Relaxed structures from a DFT study of Si on As's site at the As core of the 90° Shockley partial in GaAs (F-43m)

They can include metastable forms and reference structures, such as a clean host or a free molecule. Learned potentials proposed many of the starting structures, and made any amorphous part.

The defect in the dipole's cell (As287Ga288Si, charge -1), relaxed in r2SCAN:
576
Lattice="19.6274 -19.6999 0.0151 21.968 19.6999 -0.0305 0 0 16.0337" pbc="T T T"
As 20.428 -16.825 0.01
Ga 22.72 -15.996 0.01
As 15.677 -13.53 0.01
As 22.622 -13.539 0.007
Ga 17.999 -12.709 0.011
As 10.98 -10.248 0.021
As 17.969 -10.248 0.008
Ga 20.29 -9.432 0.005
As 20.327 -6.974 0.005
As 27.202 -6.99 -0.002
Ga 29.505 -6.194 0.022
Ga 8.594 -6.113 0.017
Ga 15.705 -6.138 0
Ga 22.646 -6.147 0
As 8.502 -3.657 0.017
As 22.775 -3.689 -0.001
As 29.549 -3.749 0.002
Ga 3.807 -2.864 0.014
Ga 18.195 -2.868 -0.001
As 18.539 -0.425 -0.001
Ga 1.102 0.416 0.022
As 35.44 2.828 0.005
As 21.15 2.867 -0.005
Ga 16.645 3.747 -0.002
Ga 23.485 3.7 -0.011
Ga 37.75 3.711 -0.011
As 30.603 6.108 0.029
As 16.713 6.183 0.005
As 23.586 6.159 -0.003
Ga 19.007 6.988 -0.003
Ga 25.916 6.976 0.002
Ga 32.936 6.961 -0.001
As 12.132 9.408 -0.014
As 19.023 9.435 0.002
As 25.947 9.439 -0.001
Ga 14.427 10.206 0.025
Ga 21.32 10.263 -0.006
Ga 28.272 10.263 0.01
As 21.278 12.719 -0.009
As 28.245 12.728 -0.006
Ga 16.682 13.463 -0.009
Ga 23.58 13.545 -0.012
As 23.47 16 -0.021
Ga 18.843 16.798 -0.019
As 3.444 -0.414 0.078
Ga 7.908 0.399 0.057
Ga 30.571 3.619 0.082
As 14.399 12.644 0.067
Ga 31.854 -3.018 0.216
Ga 13.89 0.616 0.268
As 32.421 -0.625 0.712
Ga 11.645 0.608 1.301
As 34.713 -0.617 1.741
Ga 12.178 -6.048 1.943
As 12.241 -3.566 1.851
As 28.773 -0.459 1.938
Ga 24.347 0.414 1.907
As 10.971 2.929 1.894
Ga 8.704 7.01 1.944
As 16.979 -16.815 2.012
Ga 19.284 -15.984 2.016
As 19.169 -13.532 2.012
As 26.046 -13.506 1.988
Ga 14.467 -12.744 2.016
Ga 21.476 -12.713 2.009
As 14.466 -10.26 2.009
As 21.441 -10.258 2.006
As 28.306 -10.259 1.988
Ga 30.616 -9.51 2.002
Ga 9.816 -9.386 2.029
Ga 16.801 -9.431 2.014
Ga 23.743 -9.429 2.006
As 30.605 -7.086 2.009
As 16.842 -6.964 2.018
As 23.773 -6.978 2.004
As 9.828 -6.894 2.016
Ga 19.18 -6.151 2.011
Ga 26.078 -6.165 1.998
As 5.022 -3.667 2.026
As 19.31 -3.691 2.016
As 26.172 -3.711 1.991
Ga 35.098 -3.036 2.007
Ga 21.65 -2.857 1.996
Ga 28.479 -2.919 2.004
Ga 14.687 -2.809 1.978
As 21.982 -0.41 1.982
Ga 17.505 0.408 2.03
Ga 39.269 0.431 1.974
As 4.237 2.873 1.999
As 17.721 2.866 2.003
As 24.644 2.868 1.985
Ga 34.142 3.57 2.008
Ga 20.026 3.694 2.001
Ga 27.018 3.67 1.991
Ga 6.492 3.754 1.96
Ga 13.214 3.817 1.968
As 27.088 6.142 2.003
As 34.098 6.074 1.995
As 13.271 6.236 2
As 20.131 6.151 2.002
Ga 29.436 6.945 2.039
Ga 15.576 6.982 2.009
Ga 22.439 6.984 2.001
As 15.58 9.418 2.024
As 22.472 9.444 2.001
As 29.462 9.435 2.014
Ga 17.87 10.238 2.007
Ga 24.786 10.273 2.001
As 17.829 12.686 2.006
As 24.759 12.734 1.996
Ga 20.113 13.523 1.996
Ga 27.077 13.572 2.001
As 20.001 15.977 1.984
Ga 22.28 16.817 1.981
As 21.955 19.274 1.987
Ga 32.887 -6.302 2.115
Ga 7.344 -2.79 2.063
As 15.213 -0.399 2.059
Ga 4.646 0.424 2.065
As 31.702 2.767 2.133
As 32.849 -3.872 2.238
As 7.029 -0.337 2.202
Ga 31.019 0.386 2.445
As 11.755 -0.361 3.631
Ga 11.192 -2.749 3.912
As 38.069 -0.429 3.915
Ga 27.648 0.401 3.898
Ga 35.682 0.412 3.877
Ga 9.859 3.8 3.923
As 9.847 6.231 3.941
As 20.438 -16.822 4.018
Ga 22.73 -15.994 4.021
As 15.674 -13.542 4.015
As 22.618 -13.543 4.014
Ga 17.997 -12.717 4.014
Ga 24.91 -12.72 4.007
As 10.98 -10.26 4.026
As 17.972 -10.258 4.013
As 24.866 -10.274 4.007
Ga 27.162 -9.475 3.997
Ga 13.303 -9.386 4.005
Ga 20.292 -9.439 4.01
As 20.33 -6.982 4.009
As 27.159 -7.043 4.003
As 13.324 -6.897 3.983
Ga 29.468 -6.331 4.011
Ga 22.645 -6.151 4.005
Ga 15.682 -6.108 4.02
Ga 8.672 -5.998 4.027
As 29.457 -3.917 3.998
As 36.232 -3.769 4.031
As 22.765 -3.696 4
As 15.78 -3.642 4.029
As 8.698 -3.49 4.031
Ga 3.782 -2.876 4.019
Ga 25.083 -2.874 3.993
Ga 18.164 -2.849 4.016
As 3.441 -0.42 4.018
As 25.346 -0.42 3.969
Ga 1.124 0.422 3.996
Ga 14.055 0.394 4.045
Ga 20.879 0.417 4.017
As 28.148 2.829 4.025
As 14.287 2.867 3.955
As 21.16 2.869 4.002
As 35.41 2.857 3.995
As 7.574 2.998 3.989
Ga 16.583 3.68 4
Ga 23.494 3.698 3.991
Ga 37.747 3.699 3.978
As 16.683 6.136 4.011
As 23.599 6.163 4
Ga 32.937 6.945 4.008
Ga 12.138 7.013 4.003
Ga 18.983 6.958 4.005
Ga 25.928 6.99 4.001
As 12.129 9.439 4.01
As 19.011 9.411 4.006
As 25.968 9.461 4.002
Ga 14.438 10.192 4.038
Ga 21.308 10.249 4.005
Ga 28.3 10.304 4.01
As 21.269 12.706 4
As 28.305 12.789 3.999
Ga 16.685 13.48 4.019
Ga 23.57 13.534 3.996
As 23.453 15.988 3.987
Ga 18.845 16.818 3.981
As 18.527 -0.407 4.074
Ga 30.567 3.606 4.13
As 30.595 6.097 4.072
As 14.42 12.621 4.079
Ga 31.666 -3.044 4.244
Ga 8.069 0.609 4.288
As 31.152 -0.64 4.77
Ga 10.308 0.598 5.326
As 28.851 -0.622 5.761
As 34.772 -0.481 5.928
Ga 39.244 0.419 5.928
As 10.941 2.921 5.905
As 16.955 -16.824 6.017
Ga 19.268 -15.996 6.021
As 19.159 -13.54 6.022
As 26.044 -13.504 6.025
Ga 14.505 -12.701 6.019
Ga 21.469 -12.722 6.02
As 21.432 -10.266 6.018
As 28.309 -10.26 6.001
As 14.484 -10.233 6.006
Ga 30.611 -9.484 6.03
Ga 9.816 -9.391 6.03
Ga 16.816 -9.422 6.015
Ga 23.734 -9.441 6.01
As 30.602 -7.055 6.039
As 16.855 -6.963 6.009
As 23.757 -6.992 6.012
As 9.827 -6.899 6.028
Ga 19.19 -6.151 6.012
Ga 26.063 -6.2 6.011
Ga 12.174 -6.051 6.007
As 26.129 -3.755 6.011
As 4.997 -3.697 6.015
As 19.32 -3.696 6.008
As 12.228 -3.564 6.005
Ga 28.43 -3.027 5.987
Ga 21.658 -2.864 6.008
Ga 35.073 -2.946 6.018
Ga 7.304 -2.809 6.014
As 21.989 -0.417 6.016
Ga 24.311 0.434 5.996
As 4.233 2.878 6.013
As 17.698 2.862 6.01
As 24.623 2.882 6.008
Ga 13.234 3.709 5.969
Ga 20.017 3.684 6.002
Ga 26.981 3.697 6.003
Ga 34.229 3.688 6.039
Ga 6.498 3.756 6.018
As 20.125 6.144 6.008
As 13.259 6.158 5.99
As 27.077 6.161 6.014
As 34.151 6.153 6.011
Ga 8.71 7.002 5.962
Ga 15.556 6.955 6.017
Ga 22.437 6.974 6.003
Ga 29.42 6.972 6.049
As 15.574 9.397 6.039
As 22.469 9.434 6.006
As 29.456 9.451 6.022
Ga 17.868 10.218 6.012
Ga 24.782 10.26 6.005
As 17.837 12.665 6.01
As 24.748 12.719 5.999
Ga 20.113 13.528 6.002
Ga 27.064 13.549 5.997
As 20.002 15.987 5.989
Ga 22.283 16.827 5.99
As 21.971 19.287 5.965
Ga 32.897 -6.292 6.093
Ga 14.641 -2.781 6.055
As 6.748 -0.4 6.094
Ga 4.468 0.415 6.055
Ga 17.325 0.417 6.069
As 32.863 -3.859 6.175
As 14.931 -0.332 6.196
As 31.905 2.822 6.152
Ga 32.542 0.435 6.465
As 10.198 -0.387 7.636
Ga 10.814 -2.774 7.912
As 25.509 -0.419 7.939
Ga 27.909 0.411 7.904
Ga 35.923 0.389 7.884
Ga 9.874 3.769 7.925
As 20.429 -16.824 8.027
Ga 22.721 -15.995 8.027
As 15.677 -13.531 8.028
As 22.623 -13.538 8.024
Ga 17.999 -12.709 8.028
Ga 24.906 -12.678 8.016
As 10.979 -10.25 8.038
As 17.969 -10.249 8.025
As 24.879 -10.235 8.016
Ga 13.313 -9.414 8.015
Ga 20.29 -9.432 8.022
Ga 27.184 -9.435 8.005
As 20.326 -6.974 8.022
As 27.202 -6.989 8.017
As 13.354 -6.941 7.99
Ga 29.507 -6.198 8.037
Ga 8.594 -6.113 8.034
Ga 15.704 -6.139 8.017
Ga 22.645 -6.15 8.02
As 36.224 -3.796 8.006
As 8.502 -3.657 8.034
As 15.832 -3.683 8.011
As 22.768 -3.691 8.018
As 29.56 -3.743 8.034
Ga 3.807 -2.864 8.031
Ga 18.193 -2.869 8.016
Ga 25.091 -2.861 8.014
As 18.533 -0.425 8.014
As 38.221 -0.436 7.966
Ga 1.102 0.417 8.038
Ga 20.854 0.419 7.999
As 35.44 2.827 8.023
As 7.63 2.879 7.999
As 21.145 2.869 8.011
As 28.185 2.855 7.985
As 14.362 2.997 8.007
Ga 16.645 3.747 8.016
Ga 23.478 3.705 8.012
Ga 37.751 3.711 8.005
As 30.6 6.105 8.048
As 9.841 6.203 7.961
As 16.713 6.183 8.022
As 23.584 6.162 8.014
Ga 12.14 6.976 7.992
Ga 19.006 6.988 8.015
Ga 25.913 6.979 8.019
Ga 32.935 6.959 8.018
As 12.134 9.406 8.003
As 19.023 9.435 8.02
As 25.946 9.441 8.014
Ga 14.429 10.204 8.043
Ga 21.32 10.263 8.011
Ga 28.272 10.264 8.027
As 21.278 12.719 8.008
As 28.245 12.728 8.011
Ga 16.684 13.463 8.008
Ga 23.58 13.545 8.005
As 23.47 16.001 7.995
Ga 18.843 16.798 7.997
As 3.444 -0.413 8.095
Ga 7.908 0.398 8.074
Ga 30.585 3.615 8.106
As 14.401 12.642 8.087
Ga 31.87 -3.015 8.236
Ga 13.89 0.616 8.286
As 32.421 -0.624 8.747
Ga 11.645 0.608 9.318
As 34.718 -0.618 9.76
As 12.241 -3.566 9.868
As 10.971 2.929 9.911
As 16.978 -16.816 10.029
Ga 19.283 -15.984 10.033
As 19.169 -13.532 10.029
As 26.045 -13.506 10.005
Ga 14.467 -12.744 10.033
Ga 21.475 -12.713 10.026
As 14.465 -10.261 10.026
As 21.44 -10.259 10.024
As 28.306 -10.259 10.005
Ga 30.616 -9.509 10.016
Ga 9.816 -9.386 10.047
Ga 16.801 -9.432 10.031
Ga 23.743 -9.43 10.024
As 30.605 -7.085 10.024
As 16.841 -6.964 10.035
As 23.772 -6.979 10.023
As 9.828 -6.894 10.033
Ga 19.179 -6.151 10.029
Ga 26.077 -6.167 10.02
Ga 12.178 -6.048 9.96
As 5.022 -3.667 10.043
As 19.308 -3.692 10.032
As 26.171 -3.714 10.019
Ga 35.096 -3.039 10.025
Ga 21.647 -2.858 10.02
Ga 28.479 -2.925 10.042
Ga 14.686 -2.809 9.995
As 28.779 -0.468 9.972
As 21.97 -0.411 9.997
Ga 17.505 0.408 10.048
Ga 24.328 0.422 9.953
Ga 39.267 0.431 9.989
As 4.237 2.873 10.016
As 17.721 2.866 10.021
As 24.642 2.871 10.003
Ga 34.142 3.571 10.028
Ga 20.026 3.694 10.021
Ga 27.016 3.671 10.02
Ga 6.492 3.753 9.977
Ga 13.214 3.817 9.985
As 27.087 6.144 10.015
As 34.099 6.075 10.013
As 13.271 6.235 10.018
As 20.131 6.151 10.02
Ga 8.704 7.011 9.961
Ga 15.576 6.982 10.027
Ga 22.439 6.984 10.02
As 15.58 9.418 10.043
As 22.472 9.444 10.018
As 29.462 9.435 10.031
Ga 17.87 10.239 10.025
Ga 24.786 10.273 10.019
As 17.829 12.686 10.024
As 24.759 12.734 10.013
Ga 20.113 13.523 10.013
Ga 27.077 13.572 10.018
As 20.001 15.977 10.001
Ga 22.28 16.817 9.998
As 21.954 19.274 10.002
Ga 32.886 -6.297 10.132
Ga 7.343 -2.79 10.081
As 15.213 -0.4 10.076
Ga 4.646 0.424 10.082
Ga 29.435 6.946 10.058
As 7.029 -0.337 10.219
As 31.704 2.766 10.157
As 32.847 -3.869 10.264
Ga 31.028 0.383 10.494
As 11.756 -0.36 11.649
Ga 11.192 -2.748 11.929
As 38.072 -0.43 11.931
Ga 35.687 0.412 11.897
Ga 9.859 3.801 11.94
As 20.437 -16.823 12.035
Ga 22.729 -15.994 12.038
As 15.673 -13.543 12.032
As 22.617 -13.544 12.031
Ga 17.996 -12.718 12.031
Ga 24.909 -12.721 12.024
As 10.981 -10.259 12.043
As 17.971 -10.259 12.03
As 24.865 -10.276 12.024
Ga 27.16 -9.475 12.014
Ga 13.303 -9.385 12.022
Ga 20.291 -9.439 12.028
As 20.329 -6.983 12.026
As 27.159 -7.045 12.023
As 13.324 -6.896 12
Ga 29.467 -6.324 12.024
Ga 15.682 -6.108 12.037
Ga 22.643 -6.15 12.025
Ga 8.672 -5.998 12.044
As 29.451 -3.921 12.032
As 36.231 -3.769 12.049
As 22.768 -3.697 12.019
As 15.78 -3.642 12.046
As 8.699 -3.49 12.047
Ga 3.781 -2.876 12.036
Ga 25.086 -2.867 12.026
Ga 18.165 -2.849 12.034
As 3.44 -0.421 12.034
As 25.355 -0.417 11.979
Ga 1.123 0.421 12.012
Ga 20.881 0.416 12.041
Ga 27.678 0.371 11.986
As 28.147 2.823 12.034
As 14.287 2.868 11.973
As 21.162 2.868 12.02
As 35.41 2.856 12.014
As 7.574 2.998 12.006
Ga 16.584 3.68 12.018
Ga 23.498 3.696 12.017
Ga 37.746 3.698 11.995
As 16.683 6.136 12.028
As 9.847 6.232 11.958
As 23.6 6.161 12.018
Ga 32.936 6.946 12.026
Ga 12.137 7.016 12.019
Ga 18.983 6.958 12.023
Ga 25.93 6.987 12.02
As 12.128 9.442 12.026
As 19.011 9.411 12.024
As 25.969 9.459 12.018
Ga 21.308 10.249 12.022
Ga 28.3 10.304 12.027
As 21.269 12.706 12.017
As 28.305 12.789 12.016
Ga 16.683 13.481 12.036
Ga 23.57 13.533 12.014
As 23.452 15.988 12.004
Ga 18.844 16.818 11.998
As 18.528 -0.407 12.092
Ga 14.056 0.394 12.063
Ga 30.558 3.607 12.149
As 30.595 6.098 12.089
Ga 14.436 10.195 12.055
As 14.418 12.623 12.096
Ga 31.652 -3.019 12.264
Ga 8.069 0.609 12.305
As 31.111 -0.636 12.799
Ga 10.309 0.599 13.343
Si 28.871 -0.626 13.765
Ga 39.245 0.418 13.947
As 10.941 2.922 13.921
As 16.954 -16.825 14.034
Ga 19.267 -15.997 14.037
As 19.158 -13.541 14.039
As 26.044 -13.504 14.042
Ga 14.504 -12.701 14.036
Ga 21.467 -12.723 14.037
As 21.43 -10.269 14.035
As 28.308 -10.26 14.018
As 14.484 -10.233 14.023
Ga 30.609 -9.479 14.046
Ga 9.816 -9.39 14.047
Ga 16.816 -9.422 14.032
Ga 23.732 -9.443 14.026
As 16.856 -6.963 14.026
As 23.756 -6.996 14.029
As 9.827 -6.898 14.045
Ga 19.191 -6.15 14.03
Ga 26.059 -6.195 14.027
Ga 12.175 -6.05 14.024
As 26.145 -3.762 14.028
As 4.997 -3.697 14.032
As 19.321 -3.697 14.025
As 12.229 -3.563 14.022
Ga 21.66 -2.863 14.026
Ga 28.423 -2.941 14
Ga 35.071 -2.943 14.036
Ga 7.304 -2.809 14.03
As 34.788 -0.479 13.951
As 21.999 -0.419 14.034
Ga 24.33 0.42 14.021
As 4.232 2.877 14.03
As 17.7 2.862 14.028
As 24.635 2.874 14.025
Ga 13.233 3.711 13.986
Ga 20.02 3.682 14.021
Ga 26.997 3.691 14.023
Ga 6.498 3.756 14.035
As 20.126 6.143 14.025
As 13.258 6.16 14.007
As 27.079 6.158 14.031
As 34.152 6.153 14.028
Ga 8.709 7.003 13.979
Ga 15.556 6.956 14.034
Ga 22.439 6.972 14.021
As 22.469 9.433 14.023
As 29.456 9.453 14.039
Ga 17.867 10.219 14.028
Ga 24.784 10.258 14.022
As 17.836 12.665 14.027
As 24.749 12.718 14.016
Ga 20.112 13.528 14.019
Ga 27.065 13.549 14.014
As 20.001 15.987 14.007
Ga 22.283 16.826 14.007
As 21.971 19.286 13.983
As 30.599 -7.052 14.055
Ga 32.892 -6.282 14.108
Ga 14.642 -2.78 14.073
As 6.748 -0.4 14.111
Ga 4.468 0.415 14.072
Ga 17.329 0.417 14.088
Ga 34.221 3.687 14.056
Ga 29.42 6.974 14.065
As 15.573 9.399 14.055
As 32.858 -3.851 14.187
As 14.933 -0.331 14.213
As 31.902 2.818 14.167
Ga 32.546 0.424 14.442
As 10.198 -0.387 15.652
Ga 28.013 0.381 15.809
Ga 10.814 -2.774 15.929
Ga 35.928 0.391 15.905
Ga 9.874 3.77 15.941
Ga 24.905 -12.678 16.033
As 24.878 -10.236 16.032
Ga 13.313 -9.413 16.031
Ga 27.183 -9.434 16.022
As 13.355 -6.94 16.007
As 36.223 -3.796 16.022
As 15.834 -3.683 16.028
Ga 25.097 -2.845 16.012
As 25.555 -0.413 15.956
As 38.225 -0.436 15.987
Ga 20.863 0.416 16.015
As 28.187 2.846 16.011
As 7.629 2.879 16.015
As 14.362 2.998 16.023
As 9.841 6.204 15.978
Ga 12.139 6.978 16.009
